Relaxed structures from a DFT study of AlH2(iPr-amd) adsorbed on Al/Ni-terminated NiAl(110)

They can include metastable forms and reference structures, such as a clean host or a free molecule. Learned potentials proposed many of the starting structures, and made any amorphous part.

A slab (Al57C8H19N2Ni56), relaxed in rev-vdW-DF2 with the first 56 atoms held:
142
Lattice="14.112 0 0 -4.704 11.6418 0 0 0 25" pbc="T T F"
Ni 0 0 6
Ni 7.056 0 6
Al 4.704 0.832 6
Al 11.76 0.832 6
Ni 2.352 1.663 6
Ni 9.408 1.663 6
Al 0 2.495 6
Al 7.056 2.495 6
Ni 4.704 3.326 6
Ni 11.76 3.326 6
Al 2.352 4.158 6
Al 9.408 4.158 6
Ni 0 4.989 6
Ni 7.056 4.989 6
Al -2.352 5.821 6
Al 4.704 5.821 6
Ni 2.352 6.652 6
Ni 9.408 6.652 6
Al 0 7.484 6
Al 7.056 7.484 6
Ni -2.352 8.316 6
Ni 4.704 8.316 6
Al 2.352 9.147 6
Al 9.408 9.147 6
Ni 0 9.979 6
Ni 7.056 9.979 6
Al -2.352 10.81 6
Al 4.704 10.81 6
Ni 3.528 0 8.037
Ni 10.584 0 8.037
Al 1.176 0.832 8.037
Al 8.232 0.832 8.037
Ni 5.88 1.663 8.037
Ni 12.936 1.663 8.037
Al 3.528 2.495 8.037
Al 10.584 2.495 8.037
Ni 1.176 3.326 8.037
Ni 8.232 3.326 8.037
Al -1.176 4.158 8.037
Al 5.88 4.158 8.037
Ni 3.528 4.989 8.037
Ni 10.584 4.989 8.037
Al 1.176 5.821 8.037
Al 8.232 5.821 8.037
Ni -1.176 6.652 8.037
Ni 5.88 6.652 8.037
Al 3.528 7.484 8.037
Al 10.584 7.484 8.037
Ni 1.176 8.316 8.037
Ni 8.232 8.316 8.037
Al -1.176 9.147 8.037
Al 5.88 9.147 8.037
Ni -3.528 9.979 8.037
Ni 3.528 9.979 8.037
Al 1.176 10.81 8.037
Al 8.232 10.81 8.037
Ni 0.006 0.003 10.046
Ni 2.356 1.653 10.04
Ni 11.762 3.335 10.038
Ni -0.003 4.985 10.046
Ni 2.348 6.644 10.041
Ni 9.416 6.648 10.039
Ni -2.352 8.315 10.049
Ni 4.704 8.315 10.038
Ni -0.008 9.982 10.037
Ni 7.06 9.985 10.042
Ni 7.034 0.015 10.065
Al 4.713 0.835 10.103
Al 11.765 0.834 10.06
Ni 9.4 1.688 10.068
Al 0.002 2.494 10.072
Al 7.057 2.491 10.115
Ni 4.714 3.298 10.062
Al 2.351 4.152 10.061
Al 9.405 4.153 10.095
Ni 7.082 4.97 10.058
Al -2.343 5.827 10.062
Al 4.707 5.82 10.062
Al 0.001 7.484 10.073
Al 7.062 7.486 10.062
Al 2.347 9.142 10.061
Al 9.408 9.145 10.074
Al -2.359 10.803 10.062
Al 4.703 10.808 10.062
Ni 12.95 1.658 11.998
Ni 1.169 3.328 11.999
Ni 3.501 4.988 11.987
Ni 10.627 5.021 11.98
Ni -1.173 6.653 12.002
Ni 5.892 6.682 11.989
Ni 1.176 8.299 12.004
Ni 8.233 8.326 12.004
Ni 3.519 9.944 11.988
Ni -3.529 9.975 12.002
Ni -1.217 11.609 11.982
Ni 5.912 11.637 11.987
Al 8.28 0.755 12.098
Al 5.84 4.224 12.079
Al 1.176 0.831 12.209
Ni 5.872 1.65 12.223
Al 3.494 2.503 12.167
Al 10.631 2.482 12.158
Ni 8.267 3.321 12.199
Al -1.171 4.155 12.209
Al 1.169 5.816 12.201
Al 8.236 5.855 12.159
Al 3.529 7.472 12.188
Al 10.584 7.491 12.207
Al -1.175 9.137 12.207
Al 5.88 9.155 12.191
Al 1.171 10.767 12.16
Al 8.243 10.81 12.201
H 5.594 1.42 13.722
H 8.695 3.396 13.674
Al 7.043 2.558 14.114
H 5.418 5.26 14.703
H 3.326 10.935 14.944
H 10.043 0.889 15.083
N 6.41 3.688 15.531
C 5.68 4.939 15.73
H 7.47 6.176 15.724
N 7.576 1.845 15.82
H 3.756 3.961 15.974
C 3.181 11.068 16.028
C 9.857 1.003 16.163
H 2.112 10.928 16.249
C 6.546 6.062 16.311
H 5.998 7.015 16.262
C 6.994 2.889 16.435
H 3.768 5.68 16.432
C 8.367 0.809 16.471
H 10.2 2.004 16.466
C 4.35 4.747 16.464
H 3.752 10.278 16.538
H 10.464 0.251 16.688
H 6.823 5.885 17.361
H 4.487 4.469 17.52
H 8.224 0.89 17.564
C 7.023 3.09 17.921
H 6.449 3.969 18.221
H 8.061 3.211 18.266
H 6.607 2.208 18.429

A slab (Al57C8H19N2Ni56), relaxed in rev-vdW-DF2 with the first 56 atoms held:
142
Lattice="14.112 0 0 -4.704 11.6418 0 0 0 25" pbc="T T F"
Ni 0 0 6
Ni 7.056 0 6
Al 4.704 0.832 6
Al 11.76 0.832 6
Ni 2.352 1.663 6
Ni 9.408 1.663 6
Al 0 2.495 6
Al 7.056 2.495 6
Ni 4.704 3.326 6
Ni 11.76 3.326 6
Al 2.352 4.158 6
Al 9.408 4.158 6
Ni 0 4.989 6
Ni 7.056 4.989 6
Al -2.352 5.821 6
Al 4.704 5.821 6
Ni 2.352 6.652 6
Ni 9.408 6.652 6
Al 0 7.484 6
Al 7.056 7.484 6
Ni -2.352 8.316 6
Ni 4.704 8.316 6
Al 2.352 9.147 6
Al 9.408 9.147 6
Ni 0 9.979 6
Ni 7.056 9.979 6
Al -2.352 10.81 6
Al 4.704 10.81 6
Ni 3.528 0 8.037
Ni 10.584 0 8.037
Al 1.176 0.832 8.037
Al 8.232 0.832 8.037
Ni 5.88 1.663 8.037
Ni 12.936 1.663 8.037
Al 3.528 2.495 8.037
Al 10.584 2.495 8.037
Ni 1.176 3.326 8.037
Ni 8.232 3.326 8.037
Al -1.176 4.158 8.037
Al 5.88 4.158 8.037
Ni 3.528 4.989 8.037
Ni 10.584 4.989 8.037
Al 1.176 5.821 8.037
Al 8.232 5.821 8.037
Ni -1.176 6.652 8.037
Ni 5.88 6.652 8.037
Al 3.528 7.484 8.037
Al 10.584 7.484 8.037
Ni 1.176 8.316 8.037
Ni 8.232 8.316 8.037
Al -1.176 9.147 8.037
Al 5.88 9.147 8.037
Ni -3.528 9.979 8.037
Ni 3.528 9.979 8.037
Al 1.176 10.81 8.037
Al 8.232 10.81 8.037
Ni 2.357 1.668 10.041
Ni 9.4 1.665 10.037
Ni 4.711 3.328 10.046
Ni 7.06 4.979 10.04
Ni 2.354 6.661 10.038
Ni 4.701 8.31 10.046
Ni 0.008 9.973 10.039
Ni 7.052 9.97 10.041
Ni -4.703 11.64 10.038
Ni 2.353 11.64 10.049
Al 4.704 0.829 10.074
Al 11.756 0.826 10.062
Al 0 2.492 10.062
Al 7.049 2.486 10.062
Ni 11.739 3.341 10.067
Al 2.357 4.16 10.06
Al 9.416 4.16 10.1
Ni -0.008 5.014 10.067
Al -2.35 5.817 10.114
Al 4.707 5.82 10.072
Ni 9.418 6.623 10.061
Al -0.004 7.479 10.097
Al 7.055 7.478 10.062
Ni -2.327 8.296 10.061
Al 9.411 9.146 10.063
Al 2.361 9.153 10.062
Al -2.346 10.811 10.062
Al 4.705 10.81 10.073
Ni 3.53 0.01 12.004
Ni 12.929 1.628 11.988
Ni 5.88 1.658 12.002
Ni 1.209 3.321 11.987
Ni 8.192 3.293 11.981
Ni 3.543 4.984 11.998
Ni 5.873 6.653 11.999
Ni 1.219 8.346 11.981
Ni 8.205 8.313 11.989
Ni -3.516 10.007 11.989
Ni 3.532 9.979 12.002
Ni 5.88 11.624 12.004
Al -1.123 4.082 12.097
Al 10.542 7.547 12.082
Al 1.177 0.838 12.191
Al 8.234 0.82 12.207
Al 10.581 2.447 12.159
Al 3.54 2.494 12.201
Al 5.88 4.157 12.209
Ni 10.577 4.966 12.214
Al 1.222 5.809 12.158
Al 8.199 5.828 12.166
Ni -1.148 6.649 12.205
Al 3.533 7.48 12.209
Al 5.873 9.142 12.201
Al -1.172 9.182 12.162
Al 1.177 10.816 12.207
Al 8.234 10.797 12.189
H 10.314 4.689 13.706
H -0.773 6.787 13.691
Al 11.742 5.857 14.113
H 9.887 8.394 14.74
H 12.715 2.561 14.97
H 0.622 4.165 15.014
N 11.029 6.916 15.545
N -1.819 5.135 15.81
C 10.176 8.082 15.762
H -2.28 9.491 15.783
H 8.36 6.908 15.984
C 12.602 2.717 16.055
C 0.468 4.291 16.098
H 11.539 2.588 16.311
H -3.828 10.169 16.339
H 0.825 5.294 16.38
C 11.636 6.123 16.44
C -3.187 9.274 16.368
C -1.01 4.108 16.455
C 8.868 7.746 16.485
H 8.193 8.615 16.458
H 13.183 1.933 16.566
H 1.088 3.541 16.612
H -2.892 9.103 17.414
H -1.118 4.213 17.549
H 9.024 7.475 17.54
C -2.491 6.284 17.931
H 11.019 7.141 18.239
H -1.465 6.423 18.304
H 11.216 5.379 18.407

A slab (Al57C8H19N2Ni56), relaxed in rev-vdW-DF2 with the first 56 atoms held:
142
Lattice="14.112 0 0 -4.704 11.6418 0 0 0 25" pbc="T T F"
Ni 0 0 6
Ni 7.056 0 6
Al 4.704 0.832 6
Al 11.76 0.832 6
Ni 2.352 1.663 6
Ni 9.408 1.663 6
Al 0 2.495 6
Al 7.056 2.495 6
Ni 4.704 3.326 6
Ni 11.76 3.326 6
Al 2.352 4.158 6
Al 9.408 4.158 6
Ni 0 4.989 6
Ni 7.056 4.989 6
Al -2.352 5.821 6
Al 4.704 5.821 6
Ni 2.352 6.652 6
Ni 9.408 6.652 6
Al 0 7.484 6
Al 7.056 7.484 6
Ni -2.352 8.316 6
Ni 4.704 8.316 6
Al 2.352 9.147 6
Al 9.408 9.147 6
Ni 0 9.979 6
Ni 7.056 9.979 6
Al -2.352 10.81 6
Al 4.704 10.81 6
Ni 3.528 0 8.037
Ni 10.584 0 8.037
Al 1.176 0.832 8.037
Al 8.232 0.832 8.037
Ni 5.88 1.663 8.037
Ni 12.936 1.663 8.037
Al 3.528 2.495 8.037
Al 10.584 2.495 8.037
Ni 1.176 3.326 8.037
Ni 8.232 3.326 8.037
Al -1.176 4.158 8.037
Al 5.88 4.158 8.037
Ni 3.528 4.989 8.037
Ni 10.584 4.989 8.037
Al 1.176 5.821 8.037
Al 8.232 5.821 8.037
Ni -1.176 6.652 8.037
Ni 5.88 6.652 8.037
Al 3.528 7.484 8.037
Al 10.584 7.484 8.037
Ni 1.176 8.316 8.037
Ni 8.232 8.316 8.037
Al -1.176 9.147 8.037
Al 5.88 9.147 8.037
Ni -3.528 9.979 8.037
Ni 3.528 9.979 8.037
Al 1.176 10.81 8.037
Al 8.232 10.81 8.037
Ni 0 0.001 10.049
Ni 7.056 -0.001 10.038
Ni 2.345 1.669 10.04
Ni 9.413 1.67 10.041
Ni 11.764 3.331 10.046
Ni 0 4.981 10.039
Ni 9.406 6.663 10.04
Ni -2.357 8.313 10.045
Ni -0.004 9.973 10.042
Ni 7.065 9.977 10.037
Al 4.699 0.83 10.062
Al 11.76 0.832 10.073
Al -0.008 2.489 10.062
Al 7.055 2.495 10.062
Ni 4.679 3.343 10.06
Al 2.359 4.164 10.102
Al 9.41 4.163 10.06
Ni 7.046 5.019 10.06
Al -2.353 5.822 10.072
Al 4.701 5.822 10.114
Ni 2.36 6.627 10.068
Al -0.004 7.481 10.061
Al 7.05 7.483 10.095
Ni 4.726 8.299 10.068
Al 2.353 9.148 10.063
Al 9.416 9.155 10.062
Al -2.352 10.813 10.074
Al 4.709 10.815 10.062
Ni 10.585 0.017 12.004
Ni 5.869 1.633 11.988
Ni 12.934 1.662 12.002
Ni 1.134 3.295 11.983
Ni 8.261 3.326 11.986
Ni 10.593 4.988 11.998
Ni -1.189 6.657 11.998
Ni 1.145 8.32 11.988
Ni 8.274 8.348 11.98
Ni -3.527 9.982 12.002
Ni 3.536 10.012 11.989
Ni -1.177 11.631 12.004
Al 5.925 4.093 12.076
Al 3.478 7.557 12.101
Al 1.176 0.824 12.207
Al 8.231 0.843 12.188
Al 3.525 2.459 12.165
Al 10.593 2.499 12.201
Al -1.18 4.16 12.209
Ni 3.508 4.992 12.22
Al 1.133 5.831 12.162
Al 8.268 5.811 12.162
Ni 5.893 6.677 12.2
Al 10.585 7.484 12.209
Al -1.187 9.146 12.201
Al 5.884 9.194 12.156
Al 1.176 10.802 12.192
Al 8.232 10.82 12.208
H 3.168 4.846 13.716
H 6.16 6.985 13.682
Al 4.762 5.775 14.112
H 6.679 3.268 14.692
H 1.942 7.682 15.022
H 4.075 9.137 15.038
N 5.566 4.753 15.526
C 6.47 3.62 15.72
H 8.26 4.855 15.733
N 4.288 6.519 15.82
H 4.871 2.165 15.944
C 2.073 7.528 16.105
C 4.165 8.95 16.12
H 8.524 3.176 16.255
C 7.825 4.025 16.31
H 6.481 1.565 16.407
C 5.813 2.439 16.442
C 5.023 5.576 16.434
H 1.639 6.552 16.367
H 5.232 8.992 16.387
C 3.556 7.591 16.482
H 1.507 8.316 16.625
H 3.64 9.763 16.645
H 7.755 4.335 17.363
H 5.596 2.656 17.499
H 3.64 7.452 17.574
C 5.183 5.495 17.923
H 5.835 4.67 18.216
H 5.606 6.434 18.311
H 4.2 5.354 18.399

A slab (Al57C8H19N2Ni56), relaxed in rev-vdW-DF2 with the first 56 atoms held:
142
Lattice="14.112 0 0 -4.704 11.6418 0 0 0 25" pbc="T T F"
Ni 0 0 6
Ni 7.056 0 6
Al 4.704 0.832 6
Al 11.76 0.832 6
Ni 2.352 1.663 6
Ni 9.408 1.663 6
Al 0 2.495 6
Al 7.056 2.495 6
Ni 4.704 3.326 6
Ni 11.76 3.326 6
Al 2.352 4.158 6
Al 9.408 4.158 6
Ni 0 4.989 6
Ni 7.056 4.989 6
Al -2.352 5.821 6
Al 4.704 5.821 6
Ni 2.352 6.652 6
Ni 9.408 6.652 6
Al 0 7.484 6
Al 7.056 7.484 6
Ni -2.352 8.316 6
Ni 4.704 8.316 6
Al 2.352 9.147 6
Al 9.408 9.147 6
Ni 0 9.979 6
Ni 7.056 9.979 6
Al -2.352 10.81 6
Al 4.704 10.81 6
Ni 3.528 0 8.037
Ni 10.584 0 8.037
Al 1.176 0.832 8.037
Al 8.232 0.832 8.037
Ni 5.88 1.663 8.037
Ni 12.936 1.663 8.037
Al 3.528 2.495 8.037
Al 10.584 2.495 8.037
Ni 1.176 3.326 8.037
Ni 8.232 3.326 8.037
Al -1.176 4.158 8.037
Al 5.88 4.158 8.037
Ni 3.528 4.989 8.037
Ni 10.584 4.989 8.037
Al 1.176 5.821 8.037
Al 8.232 5.821 8.037
Ni -1.176 6.652 8.037
Ni 5.88 6.652 8.037
Al 3.528 7.484 8.037
Al 10.584 7.484 8.037
Ni 1.176 8.316 8.037
Ni 8.232 8.316 8.037
Al -1.176 9.147 8.037
Al 5.88 9.147 8.037
Ni -3.528 9.979 8.037
Ni 3.528 9.979 8.037
Al 1.176 10.81 8.037
Al 8.232 10.81 8.037
Ni -0.001 0.002 10.049
Ni 7.055 0.001 10.038
Ni 2.344 1.669 10.04
Ni 9.412 1.671 10.041
Ni 11.763 3.331 10.046
Ni -0.001 4.981 10.038
Ni 9.405 6.663 10.04
Ni -2.358 8.314 10.046
Ni -0.005 9.974 10.041
Ni 7.064 9.977 10.037
Al 4.698 0.831 10.062
Al 11.759 0.832 10.073
Al -0.009 2.489 10.062
Al 7.054 2.496 10.062
Ni 4.679 3.345 10.061
Al 2.357 4.164 10.099
Al 9.409 4.164 10.061
Ni 7.045 5.019 10.061
Al 4.701 5.824 10.114
Al 11.758 5.822 10.071
Ni 2.359 6.628 10.067
Al -0.005 7.482 10.061
Al 7.048 7.483 10.098
Ni 4.725 8.3 10.067
Al 2.352 9.15 10.062
Al 9.415 9.156 10.062
Al -2.352 10.813 10.074
Al 4.708 10.816 10.061
Ni 10.584 0.018 12.004
Ni 5.868 1.635 11.989
Ni 12.933 1.663 12.002
Ni 1.133 3.296 11.982
Ni 8.259 3.328 11.988
Ni 10.591 4.989 11.999
Ni -1.19 6.658 11.998
Ni 1.143 8.321 11.987
Ni 8.273 8.349 11.98
Ni -3.528 9.984 12.002
Ni 3.535 10.014 11.988
Ni -1.178 11.632 12.004
Al 5.923 4.095 12.082
Al 3.475 7.56 12.097
Al 1.175 0.825 12.207
Al 8.23 0.845 12.189
Al 3.524 2.46 12.164
Al 10.591 2.5 12.201
Al -1.181 4.162 12.209
Ni 3.502 4.993 12.212
Al 1.13 5.833 12.159
Al 8.266 5.813 12.164
Ni 5.889 6.677 12.208
Al 10.584 7.485 12.209
Al -1.188 9.148 12.201
Al 5.884 9.195 12.157
Al 1.175 10.804 12.191
Al 8.23 10.822 12.207
H 3.146 4.845 13.702
H 6.152 6.97 13.695
Al 4.731 5.79 14.113
H 6.599 3.263 14.737
H 1.82 7.599 15
H 3.901 9.13 14.986
N 5.489 4.763 15.545
C 6.366 3.614 15.76
H 8.179 4.81 15.828
N 4.212 6.535 15.809
H 4.729 2.194 15.936
C 1.96 7.463 16.085
C 3.996 8.963 16.072
H 5.059 9.051 16.34
H 6.314 1.553 16.428
H 8.39 3.127 16.362
C 7.709 3.991 16.392
C 4.917 5.58 16.441
H 1.565 6.473 16.359
C 5.666 2.442 16.456
C 3.44 7.589 16.456
H 1.364 8.233 16.597
H 3.438 9.764 16.582
H 7.61 4.306 17.442
H 5.431 2.654 17.51
H 3.534 7.472 17.55
C 5.021 5.484 17.934
H 5.65 4.647 18.242
H 5.443 6.414 18.343
H 4.021 5.354 18.374
